Relaxed structures from a DFT study of the etch step (*Si)2(*SiF)SiF + H2O(g) → (*Si)2SiF(OH) + *SiHF (H2O breaking the Si-Si dimer bond) on Si(100)-(2×1), with one F on each dimer atom

They can include metastable forms, forms that only their symmetry keeps from distorting, and reference structures, such as a clean host or a free molecule. Many lattices were held, and may come from another functional. Learned potentials proposed many of the starting structures, and made any amorphous part.

A slab (8 F, 18 H, 1 O and 56 Si atoms), relaxed in r2SCAN+rVV10 with the first 32 atoms held:
83
Lattice="10.8715 0 0 0 10.8715 0 0 0 25" pbc="T T F"
H 0.806 0.806 6.004
H 6.24 0.804 6
H 1.912 1.912 6.004
H 7.35 1.914 6
H 3.523 3.523 6.004
H 8.957 3.522 6
H 4.63 4.63 6.004
H 10.068 4.632 6
H 0.804 6.24 6
H 6.241 6.241 6.004
H 1.914 7.35 6
H 7.348 7.348 6.004
H 3.522 8.957 6
H 8.959 8.959 6.004
H 4.632 10.068 6
H 10.066 10.066 6.004
Si 0 0 6.927
Si 5.436 0 6.927
Si 2.718 2.718 6.927
Si 8.154 2.718 6.927
Si 0 5.436 6.927
Si 5.436 5.436 6.927
Si 2.718 8.154 6.927
Si 8.154 8.154 6.927
Si 4.077 1.359 8.286
Si 9.513 1.359 8.286
Si 1.359 4.077 8.286
Si 6.795 4.077 8.286
Si 4.077 6.795 8.286
Si 9.513 6.795 8.286
Si 1.359 9.513 8.286
Si 6.795 9.513 8.286
Si 8.131 0.02 9.641
Si 5.452 2.699 9.642
Si 10.855 2.737 9.642
Si 8.177 5.416 9.641
Si 2.698 5.453 9.642
Si 0.021 8.13 9.641
Si 5.415 8.177 9.641
Si 2.738 10.854 9.642
Si 1.363 1.362 10.933
Si 4.072 4.074 10.933
Si 6.796 6.797 10.921
Si 9.511 9.51 10.922
Si 6.789 1.359 11.067
Si 9.519 4.077 11.067
Si 1.359 6.79 11.069
Si 4.076 9.517 11.068
Si 5.438 5.439 12.242
Si 10.87 10.868 12.243
Si 2.718 2.717 12.274
Si 8.153 8.153 12.251
Si 8.154 2.718 12.446
Si 5.426 0.008 12.469
Si 0.009 5.427 12.47
Si 2.718 8.154 12.452
Si 9.571 1.303 13.705
Si 6.737 4.132 13.704
Si 4.138 6.742 13.713
Si 9.457 6.848 13.72
Si 6.85 9.459 13.72
Si 1.298 9.566 13.714
Si 4.015 1.42 13.758
Si 1.421 4.015 13.757
Si 2.191 0.494 14.934
Si 0.481 2.207 14.949
Si 4.956 3.227 14.948
Si 3.247 4.941 14.93
Si 7.649 5.932 14.913
Si 5.943 7.649 14.916
Si 10.364 8.658 14.916
Si 8.658 10.374 14.913
F 2.591 0.024 16.427
F 10.803 2.589 16.409
F 5.504 2.846 16.409
F 2.843 5.404 16.426
F 8.031 5.544 16.424
F 5.553 8.03 16.428
F 10.753 8.277 16.428
F 8.274 10.762 16.424
O 2.721 2.713 16.906
H 2.948 1.991 17.503
H 2.48 3.462 17.462

A slab (8 F, 18 H, 1 O and 56 Si atoms), relaxed in r2SCAN+rVV10 with the first 32 atoms held:
83
Lattice="10.8715 0 0 0 10.8715 0 0 0 25" pbc="T T F"
H 0.806 0.806 6.004
H 6.24 0.804 6
H 1.912 1.912 6.004
H 7.35 1.914 6
H 3.523 3.523 6.004
H 8.957 3.522 6
H 4.63 4.63 6.004
H 10.068 4.632 6
H 0.804 6.24 6
H 6.241 6.241 6.004
H 1.914 7.35 6
H 7.348 7.348 6.004
H 3.522 8.957 6
H 8.959 8.959 6.004
H 4.632 10.068 6
H 10.066 10.066 6.004
Si 0 0 6.927
Si 5.436 0 6.927
Si 2.718 2.718 6.927
Si 8.154 2.718 6.927
Si 0 5.436 6.927
Si 5.436 5.436 6.927
Si 2.718 8.154 6.927
Si 8.154 8.154 6.927
Si 4.077 1.359 8.286
Si 9.513 1.359 8.286
Si 1.359 4.077 8.286
Si 6.795 4.077 8.286
Si 4.077 6.795 8.286
Si 9.513 6.795 8.286
Si 1.359 9.513 8.286
Si 6.795 9.513 8.286
Si 8.13 0.021 9.64
Si 5.454 2.698 9.642
Si 10.853 2.739 9.642
Si 8.177 5.416 9.641
Si 2.699 5.452 9.642
Si 0.02 8.131 9.642
Si 5.415 8.177 9.641
Si 2.736 10.855 9.642
Si 1.361 1.363 10.931
Si 4.075 4.073 10.932
Si 6.798 6.797 10.922
Si 9.51 9.512 10.921
Si 6.791 1.36 11.068
Si 9.518 4.078 11.07
Si 1.359 6.789 11.068
Si 4.075 9.518 11.067
Si 10.866 0 12.243
Si 5.439 5.439 12.244
Si 2.718 2.717 12.27
Si 8.154 8.154 12.252
Si 2.717 8.154 12.449
Si 5.427 0.01 12.466
Si 8.154 2.719 12.453
Si 0.009 5.428 12.472
Si 9.567 1.302 13.714
Si 6.742 4.139 13.712
Si 4.132 6.737 13.708
Si 9.46 6.853 13.724
Si 6.846 9.458 13.718
Si 1.3 9.571 13.705
Si 4.015 1.422 13.752
Si 1.423 4.013 13.755
Si 2.209 0.48 14.943
Si 0.499 2.191 14.934
Si 4.945 3.241 14.932
Si 3.231 4.952 14.949
Si 7.65 5.943 14.916
Si 5.934 7.649 14.913
Si 10.368 8.667 14.916
Si 8.651 10.373 14.915
F 0.038 2.593 16.429
F 5.434 2.825 16.413
F 2.834 5.49 16.409
F 8.033 5.554 16.427
F 5.547 8.028 16.426
F 10.754 8.3 16.431
F 2.598 10.81 16.406
F 8.259 10.771 16.422
O 2.749 2.714 16.9
H 3.432 2.34 17.469
H 2.021 2.966 17.479

A slab (8 F, 18 H, 1 O and 56 Si atoms), relaxed in r2SCAN+rVV10 with the first 32 atoms held:
83
Lattice="10.8715 0 0 0 10.8715 0 0 0 25" pbc="T T F"
H 0.806 0.806 6.004
H 6.24 0.804 6
H 1.912 1.912 6.004
H 7.35 1.914 6
H 3.523 3.523 6.004
H 8.957 3.522 6
H 4.63 4.63 6.004
H 10.068 4.632 6
H 0.804 6.24 6
H 6.241 6.241 6.004
H 1.914 7.35 6
H 7.348 7.348 6.004
H 3.522 8.957 6
H 8.959 8.959 6.004
H 4.632 10.068 6
H 10.066 10.066 6.004
Si 0 0 6.927
Si 5.436 0 6.927
Si 2.718 2.718 6.927
Si 8.154 2.718 6.927
Si 0 5.436 6.927
Si 5.436 5.436 6.927
Si 2.718 8.154 6.927
Si 8.154 8.154 6.927
Si 4.077 1.359 8.286
Si 9.513 1.359 8.286
Si 1.359 4.077 8.286
Si 6.795 4.077 8.286
Si 4.077 6.795 8.286
Si 9.513 6.795 8.286
Si 1.359 9.513 8.286
Si 6.795 9.513 8.286
Si 8.136 0.019 9.645
Si 5.46 2.694 9.641
Si 10.864 2.731 9.642
Si 8.16 5.421 9.638
Si 2.695 5.459 9.64
Si 0.017 8.138 9.643
Si 5.423 8.16 9.642
Si 2.733 10.865 9.639
Si 4.079 4.079 10.917
Si 9.513 9.514 10.939
Si 1.378 1.373 10.958
Si 9.506 4.074 11.033
Si 6.782 6.777 10.958
Si 4.08 9.517 11.032
Si 6.798 1.359 11.073
Si 1.356 6.798 11.066
Si 0.008 0.006 12.267
Si 2.752 2.75 12.284
Si 5.407 5.405 12.289
Si 8.15 8.146 12.263
Si 8.172 2.729 12.445
Si 10.841 5.428 12.425
Si 2.728 8.18 12.427
Si 5.429 10.852 12.439
Si 9.561 1.3 13.733
Si 4.027 1.396 13.719
Si 1.376 4.025 13.696
Si 6.756 4.129 13.731
Si 4.136 6.782 13.705
Si 9.46 6.845 13.727
Si 6.854 9.46 13.726
Si 1.307 9.557 13.727
Si 2.215 0.494 14.92
Si 0.503 2.209 14.916
Si 7.656 5.941 14.935
Si 5.945 7.662 14.935
Si 10.368 8.653 14.92
Si 8.672 10.351 14.923
Si 5.572 2.576 15.046
Si 2.642 5.52 14.989
F 6.691 1.455 15.393
F 1.552 6.557 15.564
O 3.45 4.859 16.242
F 2.608 0.15 16.441
F 0.185 2.628 16.44
H 5.092 3.047 16.357
F 8.034 5.542 16.445
F 5.542 8.046 16.441
F 10.664 8.359 16.467
F 8.395 10.63 16.477
H 2.969 4.363 16.913

A slab (8 F, 18 H, 1 O and 56 Si atoms), relaxed in r2SCAN+rVV10 with the first 32 atoms held:
83
Lattice="10.8715 0 0 0 10.8715 0 0 0 25" pbc="T T F"
H 0.806 0.806 6.004
H 6.24 0.804 6
H 1.912 1.912 6.004
H 7.35 1.914 6
H 3.523 3.523 6.004
H 8.957 3.522 6
H 4.63 4.63 6.004
H 10.068 4.632 6
H 0.804 6.24 6
H 6.241 6.241 6.004
H 1.914 7.35 6
H 7.348 7.348 6.004
H 3.522 8.957 6
H 8.959 8.959 6.004
H 4.632 10.068 6
H 10.066 10.066 6.004
Si 0 0 6.927
Si 5.436 0 6.927
Si 2.718 2.718 6.927
Si 8.154 2.718 6.927
Si 0 5.436 6.927
Si 5.436 5.436 6.927
Si 2.718 8.154 6.927
Si 8.154 8.154 6.927
Si 4.077 1.359 8.286
Si 9.513 1.359 8.286
Si 1.359 4.077 8.286
Si 6.795 4.077 8.286
Si 4.077 6.795 8.286
Si 9.513 6.795 8.286
Si 1.359 9.513 8.286
Si 6.795 9.513 8.286
Si 8.137 0.017 9.643
Si 5.458 2.695 9.641
Si 10.865 2.732 9.64
Si 8.16 5.422 9.64
Si 2.694 5.46 9.641
Si 0.019 8.135 9.644
Si 5.422 8.161 9.64
Si 2.732 10.865 9.64
Si 4.076 4.078 10.918
Si 9.513 9.511 10.937
Si 1.374 1.374 10.958
Si 9.515 4.079 11.032
Si 6.78 6.78 10.957
Si 4.075 9.511 11.033
Si 6.797 1.358 11.067
Si 1.358 6.797 11.072
Si 0.006 0.003 12.264
Si 2.743 2.754 12.286
Si 5.4 5.412 12.285
Si 8.149 8.147 12.265
Si 8.181 2.724 12.43
Si 10.852 5.426 12.437
Si 2.729 8.175 12.438
Si 5.43 10.846 12.431
Si 9.563 1.302 13.727
Si 4.016 1.379 13.703
Si 1.385 4.023 13.723
Si 6.775 4.139 13.7
Si 4.131 6.769 13.724
Si 9.465 6.85 13.728
Si 6.852 9.462 13.728
Si 1.304 9.561 13.729
Si 2.206 0.495 14.932
Si 0.491 2.21 14.932
Si 7.66 5.945 14.931
Si 5.945 7.662 14.933
Si 10.361 8.665 14.924
Si 8.664 10.363 14.923
Si 5.547 2.609 14.983
Si 2.611 5.543 15.046
F 6.621 1.533 15.523
F 1.513 6.64 15.458
H 4.968 3.191 16.224
F 2.616 0.139 16.443
F 0.116 2.601 16.442
F 8.017 5.531 16.44
F 5.553 8.035 16.443
O 3.138 5.013 16.484
F 10.647 8.377 16.472
F 8.375 10.653 16.471
H 3.819 4.336 16.565

A slab (8 F, 18 H, 1 O and 56 Si atoms), relaxed in r2SCAN+rVV10 with the first 32 atoms held:
83
Lattice="10.8715 0 0 0 10.8715 0 0 0 25" pbc="T T F"
H 0.806 0.806 6.004
H 6.24 0.804 6
H 1.912 1.912 6.004
H 7.35 1.914 6
H 3.523 3.523 6.004
H 8.958 3.522 6
H 4.63 4.63 6.004
H 10.068 4.632 6
H 0.804 6.24 6
H 6.241 6.241 6.004
H 7.348 7.348 6.004
H 1.914 7.35 6
H 3.522 8.958 6
H 8.959 8.959 6.004
H 4.632 10.068 6
H 10.066 10.066 6.004
Si 0 0 6.927
Si 5.436 0 6.927
Si 2.718 2.718 6.927
Si 8.154 2.718 6.927
Si 0 5.436 6.927
Si 5.436 5.436 6.927
Si 2.718 8.154 6.927
Si 8.154 8.154 6.927
Si 4.077 1.359 8.286
Si 9.513 1.359 8.286
Si 1.359 4.077 8.286
Si 6.795 4.077 8.286
Si 4.077 6.795 8.286
Si 9.513 6.795 8.286
Si 1.359 9.513 8.286
Si 6.795 9.513 8.286
Si 8.136 0.019 9.645
Si 5.461 2.694 9.641
Si 10.865 2.731 9.643
Si 8.16 5.421 9.638
Si 2.695 5.459 9.64
Si 0.017 8.138 9.643
Si 5.423 8.16 9.642
Si 2.733 10.865 9.639
Si 4.079 4.078 10.916
Si 9.513 9.514 10.939
Si 1.377 1.373 10.958
Si 9.507 4.075 11.033
Si 6.782 6.778 10.958
Si 4.08 9.517 11.033
Si 6.798 1.359 11.072
Si 1.357 6.798 11.066
Si 0.008 0.006 12.268
Si 2.752 2.75 12.284
Si 5.407 5.405 12.288
Si 8.15 8.147 12.265
Si 8.172 2.73 12.444
Si 10.843 5.428 12.426
Si 2.728 8.178 12.429
Si 5.429 10.853 12.439
Si 9.56 1.301 13.734
Si 4.028 1.396 13.719
Si 1.377 4.024 13.698
Si 6.756 4.129 13.729
Si 4.136 6.779 13.707
Si 9.462 6.845 13.728
Si 6.854 9.461 13.728
Si 1.307 9.557 13.727
Si 2.215 0.494 14.921
Si 0.502 2.21 14.918
Si 7.657 5.941 14.935
Si 5.945 7.661 14.935
Si 10.367 8.656 14.921
Si 8.67 10.353 14.925
Si 5.567 2.584 15.047
Si 2.636 5.524 14.993
F 6.682 1.466 15.416
F 1.538 6.57 15.538
H 5.07 3.072 16.346
O 3.425 4.885 16.269
F 2.609 0.145 16.44
F 0.184 2.633 16.44
F 8.037 5.541 16.444
F 5.54 8.044 16.441
F 10.662 8.363 16.469
F 8.392 10.631 16.478
H 2.933 4.415 16.95
